Relaxed crystal structures

CsBaF3 (R3c), relaxed in r2SCAN+rVV10:
{"group": "R3c", "cell": {"a": 7.073, "c": 16.731}, "sites": [["Cs", "6a", 0, 0, 0], ["Ba", "6a", 0, 0, 0.2411], ["F", "18b", 0.0912, 0.3557, 0.3116]]}

BaBeF4 (F-43m), relaxed in r2SCAN+rVV10:
{"group": "F-43m", "cell": {"a": 7.112}, "sites": [["Be", "4a", 0, 0, 0], ["Ba", "4b", 0.5, 0.5, 0.5], ["F", "16e", 0.1227, 0.1227, 0.1227]]}

BaSiF6 (R-3), relaxed in r2SCAN+rVV10:
{"group": "R-3", "cell": {"a": 7.095, "c": 6.941}, "sites": [["Si", "3a", 0, 0, 0], ["Ba", "3b", 0, 0, 0.5], ["F", "18f", 0.1449, -0.0741, 0.1437]]}
